Relaxed structures: P4/nmm PbClF(001) on Fd-3m Ge(100)

1 cell of PbClF(001) on 1 of Ge(100), with [010] along [011]; the film is strained by −2.1% and −2.1% in the plane and +3.0% along its normal. The learned potential PET-MAD placed the film on the substrate, for up to three pairs of terminations. DFT then relaxed up to 6 Å on each side of the interface, with the rest of the substrate held and the rest of the film rigid, and the same atoms of each slab alone.

The interface (6 Cl, 6 F, 16 Ge, 2 H and 6 Pb atoms), relaxed in r2SCAN+rVV10:
36
Lattice="4.0008 0 0 0 4.0008 0 0 0 60.48" pbc="T T F"
H 1.194 2.016 7.911
H 2.812 2.007 7.916
Ge 0.005 2.009 8.856
Ge 0.003 0.008 10.233
Ge 2.004 0.005 11.642
Ge 2.001 2.005 13.063
Ge 0 2 14.48
Ge 0 0 15.894
Ge 2 0 17.309
Ge 2 2 18.723
Ge 0 2 20.138
Ge 0 0 21.552
Ge 2 0 22.967
Ge 2 2 24.381
Ge 3.996 2 25.811
Ge 3.951 4 27.242
Ge 1.936 3.998 28.694
Ge 2.495 1.998 30.03
Cl 0.741 3.99 32.35
Pb 2.728 1.99 33.469
F 0.717 1.989 34.987
F 2.715 3.99 34.987
Pb 0.706 3.989 36.501
Cl 2.704 1.988 37.597
Cl 0.703 3.988 39.782
Pb 2.704 1.988 40.873
F 0.703 1.988 42.391
F 2.704 3.989 42.397
Pb 0.704 3.989 43.916
Cl 2.704 1.988 45.009
Cl 0.703 3.988 47.194
Pb 2.705 1.989 48.303
F 0.706 1.991 49.827
F 2.707 3.99 49.83
Pb 0.702 3.985 51.362
Cl 2.708 1.991 52.499

The strained slab of P4/nmm PbClF(001) alone (6 Cl, 6 F and 6 Pb atoms), relaxed in r2SCAN+rVV10:
18
Lattice="4.0008 0 0 0 4.0008 0 0 0 33.6" pbc="T T F"
Cl 0.555 3.987 6.732
Pb 2.553 1.984 7.867
F 0.551 1.984 9.383
F 2.552 3.985 9.384
Pb 0.551 3.985 10.902
Cl 2.552 1.985 12.002
Cl 0.551 3.984 14.187
Pb 2.552 1.984 15.278
F 0.55 1.984 16.797
F 2.552 3.986 16.802
Pb 0.552 3.985 18.321
Cl 2.552 1.985 19.415
Cl 0.551 3.984 21.599
Pb 2.553 1.985 22.708
F 0.554 1.988 24.232
F 2.555 3.986 24.236
Pb 0.55 3.981 25.767
Cl 2.556 1.987 26.904
